Relaxed structures: P-6m2 TaN(10-10) on Pnma NiSi(111)

9 cells of TaN(10-10) on 2 of NiSi(111), with [1-216] along [01-1]; the film is strained by +1.4% and −1.4% in the plane and +0.0% along its normal. The learned potential PET-MAD placed the film on the substrate, for up to three pairs of terminations. DFT then relaxed up to 6 Å on each side of the interface, with the rest of the substrate held and the rest of the film rigid, and the same atoms of each slab alone.

The strained slab of P-6m2 TaN(10-10) alone (45 N and 45 Ta atoms), relaxed in r2SCAN+rVV10:
90
Lattice="-1.8169 6.2264 0 -10.3782 -6.2264 0 0 0 24" pbc="T T F"
N -10.009 -3.275 6.617
N -5.944 -3.275 6.616
N -7.905 -1.199 6.617
N -3.839 -1.199 6.616
N -9.865 0.876 6.615
N -5.8 0.876 6.617
N -1.735 0.876 6.617
N -3.696 2.952 6.617
N -1.591 5.027 6.615
Ta -10.081 -5.35 7.211
Ta -7.976 -3.274 7.211
Ta -9.937 -1.199 7.211
Ta -5.872 -1.199 7.211
Ta -7.833 0.877 7.211
Ta -3.768 0.877 7.211
Ta -5.728 2.952 7.211
Ta -1.663 2.952 7.211
Ta -3.624 5.027 7.211
N -8.957 -2.236 8.97
N -4.892 -2.236 8.97
N -10.918 -0.161 8.97
N -6.853 -0.161 8.97
N -2.788 -0.161 8.97
N -8.813 1.915 8.97
N -4.748 1.915 8.97
N -0.683 1.915 8.97
N -2.644 3.99 8.97
Ta -9.029 -4.311 9.802
Ta -10.989 -2.236 9.802
Ta -6.924 -2.236 9.802
Ta -8.885 -0.161 9.802
Ta -4.82 -0.161 9.802
Ta -0.755 -0.16 9.802
Ta -6.78 1.915 9.802
Ta -2.715 1.915 9.802
Ta -4.676 3.99 9.802
N -10.008 -3.273 11.504
N -5.943 -3.273 11.504
N -7.904 -1.198 11.504
N -3.838 -1.198 11.504
N -9.864 0.878 11.504
N -5.799 0.878 11.504
N -1.734 0.878 11.504
N -3.695 2.953 11.504
N -1.59 5.029 11.504
Ta -10.082 -5.35 12.35
Ta -7.978 -3.275 12.35
Ta -9.938 -1.199 12.35
Ta -5.873 -1.199 12.35
Ta -7.834 0.876 12.35
Ta -3.769 0.876 12.35
Ta -5.73 2.951 12.35
Ta -1.665 2.951 12.35
Ta -3.625 5.027 12.35
N -8.956 -2.237 14.032
N -4.891 -2.237 14.032
N -10.917 -0.161 14.032
N -6.852 -0.161 14.032
N -2.787 -0.162 14.032
N -8.813 1.914 14.032
N -4.748 1.914 14.032
N -0.683 1.914 14.032
N -2.643 3.989 14.032
Ta -9.027 -4.312 14.881
Ta -10.988 -2.237 14.881
Ta -6.922 -2.236 14.881
Ta -8.883 -0.161 14.881
Ta -4.818 -0.161 14.881
Ta -0.753 -0.161 14.881
Ta -6.779 1.914 14.881
Ta -2.714 1.914 14.881
Ta -4.674 3.99 14.881
N -10.004 -3.271 16.567
N -5.939 -3.271 16.567
N -7.899 -1.196 16.567
N -3.834 -1.196 16.567
N -9.86 0.88 16.567
N -5.795 0.88 16.567
N -1.73 0.88 16.567
N -3.691 2.955 16.567
N -1.586 5.031 16.567
Ta -10.075 -5.346 17.4
Ta -7.971 -3.27 17.4
Ta -9.932 -1.195 17.4
Ta -5.867 -1.195 17.4
Ta -7.827 0.881 17.4
Ta -3.762 0.881 17.4
Ta -5.723 2.956 17.4
Ta -1.658 2.956 17.4
Ta -3.618 5.032 17.4

The interface (45 N, 40 Ni, 40 Si and 45 Ta atoms), relaxed in r2SCAN+rVV10:
170
Lattice="-1.8169 6.2264 0 -10.3782 -6.2264 0 0 0 38.4" pbc="T T F"
Ni -8.777 -2.72 7.246
Ni -4.497 3.507 7.246
Ni -9.526 1.095 7.642
Ni -3.429 1.095 7.642
Si -7.372 1.474 8.006
Si -1.274 1.474 8.006
Si -9.616 -0.974 8.306
Si -3.518 -0.974 8.306
Si -7.139 -1.815 8.36
Ni -11.773 -0.115 8.374
Ni -5.676 -0.114 8.374
Si -2.858 4.412 8.36
Ni -11.08 -2.628 8.662
Ni -4.982 -2.628 8.662
Si -9.352 -4.158 8.798
Si -5.072 2.069 8.798
Ni -7.066 -3.778 9.598
Ni -2.785 2.448 9.598
Ni -7.985 -0.042 9.726
Ni -1.888 -0.042 9.726
Si -10.041 -5.943 10.563
Si -5.761 0.284 10.563
Ni -10.118 -1.222 10.702
Ni -4.02 -1.222 10.702
Si -5.418 -2.979 10.899
Si -7.874 -2.006 10.892
Si -1.138 3.248 10.899
Si -3.593 4.221 10.892
Ni -9.283 -3.766 11.072
Ni -5.003 2.46 11.072
Si -9.387 0.916 11.261
Si -3.289 0.916 11.261
Ni -7.167 1.246 12.017
Ni -1.069 1.246 12.017
Ni -6.188 -1.239 12.286
Ni -1.907 4.987 12.286
Si -10.043 -0.939 12.991
Si -3.946 -0.939 12.991
Ni -8.334 -2.466 13.202
Ni -4.054 3.76 13.202
Si -9.743 -4.23 13.345
Si -5.462 1.997 13.345
Si -6.086 -3.226 13.405
Si -1.805 3 13.405
Ni -9.312 1.237 13.548
Ni -3.214 1.237 13.548
Si -7.603 -0.29 13.736
Si -1.525 -0.303 13.816
Ni -11.484 -0.027 14.49
Ni -5.33 0.019 14.502
Ni -10.469 -2.537 14.802
Ni -4.372 -2.437 14.757
Si -8.185 -2.111 15.427
Ni -6.487 -3.71 15.601
Si -3.99 4.027 15.579
Ni -2.28 2.518 15.668
Si -9.73 0.714 15.753
Si -6.029 1.783 15.82
Si -3.635 0.751 15.92
Si -10.495 -4.541 16.001
Ni -7.497 -0.001 15.959
Ni -1.456 -0.05 16.128
Si -5.786 -1.506 16.282
Si -1.505 4.637 16.314
Ni -8.706 -3.697 16.985
Ni -9.623 -1.234 16.962
Ni -3.533 -1.194 17.229
Ni -4.314 2.555 17.439
Si -6.52 -3.457 17.822
Ni -6.559 1.24 17.932
Si -10.536 0.571 18.11
Ni -11.596 -1.414 18.524
Si -4.431 0.604 18.53
Ni -0.6 0.966 18.488
Si -2.188 2.716 18.518
Si -3.525 5.143 18.541
Ni -5.88 -1.233 18.561
Si -6.106 3.291 18.623
Si -8.492 -2.35 18.708
Si -8.28 0.144 18.687
N -8.481 -3.221 20.331
N -2.257 -1.241 20.314
N -4.21 0.826 20.321
N -10.589 -5.33 20.413
N -10.474 -1.25 20.396
N -8.3 0.803 20.407
N -2.18 2.886 20.409
N -6.164 2.977 20.391
N -6.309 -1.227 20.489
Ta -10.37 0.839 21.025
Ta -10.502 -3.285 21.084
Ta -6.426 -3.287 21.075
Ta -8.397 -1.214 21.145
Ta -4.313 -1.217 21.115
Ta -6.273 0.835 21.056
Ta -2.186 0.847 21.08
Ta -4.151 2.926 21.102
Ta -2.053 5.008 21.099
N -9.509 -4.328 22.761
N -11.474 -2.267 22.791
N -7.399 -2.276 22.788
N -9.374 -0.178 22.789
N -5.289 -0.178 22.786
N -1.236 -0.184 22.787
N -7.259 1.889 22.756
N -3.2 1.881 22.78
N -5.144 3.965 22.78
Ta -7.478 -4.339 23.613
Ta -9.442 -2.265 23.638
Ta -5.368 -2.263 23.63
Ta -11.398 -0.183 23.626
Ta -7.327 -0.181 23.636
Ta -3.262 -0.185 23.634
Ta -5.229 1.887 23.623
Ta -1.163 1.886 23.629
Ta -3.123 3.96 23.633
N -10.559 -5.375 25.32
N -8.454 -3.299 25.32
N -10.415 -1.224 25.32
N -6.35 -1.224 25.32
N -2.285 -1.224 25.32
N -8.311 0.852 25.32
N -4.246 0.851 25.32
N -6.206 2.927 25.32
N -2.141 2.927 25.32
Ta -10.489 -3.301 26.166
Ta -6.425 -3.301 26.166
Ta -8.385 -1.226 26.166
Ta -4.32 -1.226 26.166
Ta -10.346 0.85 26.166
Ta -6.281 0.85 26.166
Ta -2.216 0.85 26.166
Ta -4.176 2.925 26.166
Ta -2.072 5.001 26.166
N -9.507 -4.339 27.848
N -11.468 -2.263 27.848
N -7.403 -2.263 27.848
N -9.364 -0.188 27.848
N -5.299 -0.188 27.848
N -1.234 -0.188 27.848
N -7.259 1.888 27.848
N -3.194 1.888 27.848
N -5.155 3.963 27.848
Ta -7.473 -4.338 28.698
Ta -9.434 -2.263 28.698
Ta -5.369 -2.263 28.698
Ta -11.395 -0.187 28.698
Ta -7.33 -0.187 28.698
Ta -3.265 -0.187 28.698
Ta -5.225 1.888 28.698
Ta -1.16 1.888 28.698
Ta -3.121 3.964 28.698
N -10.555 -5.373 30.383
N -8.45 -3.297 30.383
N -10.411 -1.222 30.383
N -6.346 -1.222 30.383
N -2.281 -1.222 30.383
N -8.307 0.854 30.383
N -4.242 0.854 30.383
N -6.202 2.929 30.383
N -2.137 2.929 30.383
Ta -10.483 -3.297 31.216
Ta -6.418 -3.297 31.216
Ta -8.378 -1.221 31.216
Ta -4.313 -1.221 31.216
Ta -10.339 0.854 31.216
Ta -6.274 0.854 31.216
Ta -2.209 0.854 31.216
Ta -4.169 2.93 31.216
Ta -2.065 5.005 31.216

The interface (45 N, 40 Ni, 40 Si and 45 Ta atoms), relaxed in r2SCAN+rVV10:
170
Lattice="-1.8169 6.2264 0 -10.3782 -6.2264 0 0 0 38.4" pbc="T T F"
Ni -9.456 0.942 7.355
Ni -3.358 0.942 7.355
Si -7.289 1.406 7.644
Si -1.191 1.406 7.644
Si -9.49 -1.181 7.83
Si -3.392 -1.181 7.83
Si -7.159 -1.802 7.973
Ni -11.68 -0.158 7.963
Ni -5.582 -0.158 7.963
Si -2.879 4.424 7.973
Ni -11.074 -2.674 8.226
Ni -4.977 -2.674 8.226
Si -9.272 -4.088 8.3
Si -4.991 2.139 8.3
Ni -7.065 -3.776 9.162
Ni -2.784 2.45 9.162
Ni -7.956 -0.041 9.372
Ni -1.859 -0.041 9.372
Si -10.022 -5.918 10.123
Si -5.741 0.308 10.123
Ni -10.119 -1.226 10.269
Ni -4.021 -1.226 10.269
Si -5.419 -2.979 10.481
Si -7.876 -2.02 10.485
Si -1.138 3.247 10.481
Si -3.595 4.207 10.485
Ni -9.286 -3.768 10.653
Ni -5.005 2.459 10.653
Si -9.393 0.918 10.843
Si -3.295 0.918 10.843
Ni -7.161 1.245 11.597
Ni -1.063 1.245 11.597
Ni -6.186 -1.236 11.86
Ni -1.905 4.991 11.86
Si -10.043 -0.939 12.567
Si -3.946 -0.939 12.567
Ni -8.334 -2.466 12.778
Ni -4.054 3.76 12.778
Si -9.743 -4.23 12.922
Si -5.462 1.997 12.922
Si -6.086 -3.226 12.981
Si -1.805 3 12.981
Ni -9.312 1.237 13.124
Ni -3.214 1.237 13.124
Si -7.603 -0.291 13.335
Si -1.505 -0.291 13.335
Ni -11.455 0.007 14.047
Ni -5.325 0.03 14.097
Ni -10.455 -2.489 14.331
Ni -4.382 -2.434 14.344
Si -8.196 -2.104 15.085
Ni -6.496 -3.679 15.233
Ni -2.236 2.527 15.226
Si -3.997 4.004 15.18
Si -9.754 0.79 15.412
Si -10.411 -4.48 15.47
Ni -7.507 0.048 15.534
Si -3.634 0.78 15.466
Si -6.046 1.812 15.465
Ni -1.411 -0.002 15.571
Si -1.518 4.678 15.732
Si -5.816 -1.481 15.935
Ni -9.645 -1.18 16.614
Ni -8.788 -3.654 16.702
Ni -3.598 -1.176 16.671
Ni -4.316 2.461 16.987
Si -6.471 -3.521 17.501
Ni -6.494 1.194 17.614
Si -1.963 0.313 17.715
Si -10.392 0.642 17.824
Ni -1.733 5.258 17.828
Ni -5.801 -1.249 18.268
Si -4.362 0.542 18.313
Ni -10.563 -4.654 18.43
Si -10.296 -2.293 18.441
Si -8.166 0.005 18.448
Si -2.25 2.918 18.361
Si -5.994 3.245 18.419
Ni -8.047 -2.323 18.577
Ni -3.997 4.364 18.566
N -4.208 0.713 20.134
N -10.428 -1.47 20.151
N -8.276 0.642 20.201
N -6.201 2.802 20.186
N -2.168 2.754 20.222
N -10.575 -5.495 20.261
N -8.414 -3.426 20.282
N -6.299 -1.372 20.259
N -4.099 4.849 20.365
Ta -10.341 0.688 20.842
Ta -6.433 -3.452 20.905
Ta -4.314 -1.374 20.941
Ta -6.27 0.682 20.885
Ta -2.197 0.688 20.931
Ta -4.169 2.802 20.938
Ta -2.075 4.855 20.897
Ta -10.471 -3.489 20.953
Ta -8.367 -1.409 20.957
N -9.487 -4.501 22.624
N -11.459 -2.414 22.615
N -7.379 -2.424 22.637
N -9.361 -0.339 22.609
N -5.282 -0.334 22.612
N -1.216 -0.339 22.627
N -7.243 1.725 22.593
N -3.186 1.73 22.612
N -5.149 3.803 22.637
Ta -9.422 -2.419 23.477
Ta -5.358 -2.419 23.469
Ta -11.379 -0.341 23.453
Ta -7.316 -0.339 23.465
Ta -3.251 -0.341 23.473
Ta -9.278 1.728 23.453
Ta -5.218 1.729 23.461
Ta -1.148 1.732 23.472
Ta -3.108 3.809 23.469
N -10.545 -5.532 25.16
N -8.441 -3.456 25.16
N -10.402 -1.381 25.16
N -6.337 -1.381 25.16
N -8.297 0.695 25.16
N -4.232 0.695 25.16
N -6.193 2.77 25.16
N -2.128 2.77 25.16
N -4.088 4.846 25.16
Ta -10.476 -3.458 26.006
Ta -6.411 -3.458 26.006
Ta -8.372 -1.382 26.006
Ta -4.307 -1.382 26.006
Ta -10.332 0.693 26.006
Ta -6.267 0.693 26.006
Ta -2.202 0.693 26.006
Ta -4.163 2.769 26.006
Ta -2.058 4.844 26.006
N -9.494 -4.495 27.689
N -11.455 -2.42 27.689
N -7.39 -2.42 27.689
N -9.35 -0.344 27.689
N -5.285 -0.344 27.689
N -1.22 -0.344 27.689
N -7.246 1.731 27.689
N -3.181 1.731 27.689
N -5.141 3.806 27.689
Ta -9.421 -2.419 28.538
Ta -5.356 -2.419 28.538
Ta -11.381 -0.344 28.538
Ta -7.316 -0.344 28.538
Ta -3.251 -0.344 28.538
Ta -9.277 1.732 28.538
Ta -5.212 1.732 28.538
Ta -1.147 1.732 28.538
Ta -3.107 3.807 28.538
N -10.541 -5.529 30.223
N -8.437 -3.454 30.223
N -10.397 -1.379 30.223
N -6.332 -1.379 30.223
N -8.293 0.697 30.223
N -4.228 0.697 30.223
N -6.189 2.772 30.223
N -2.124 2.772 30.223
N -4.084 4.848 30.223
Ta -10.469 -3.453 31.056
Ta -6.404 -3.453 31.056
Ta -8.365 -1.378 31.056
Ta -4.3 -1.378 31.056
Ta -10.325 0.698 31.056
Ta -6.26 0.698 31.056
Ta -2.195 0.698 31.056
Ta -4.156 2.773 31.056
Ta -2.051 4.848 31.056
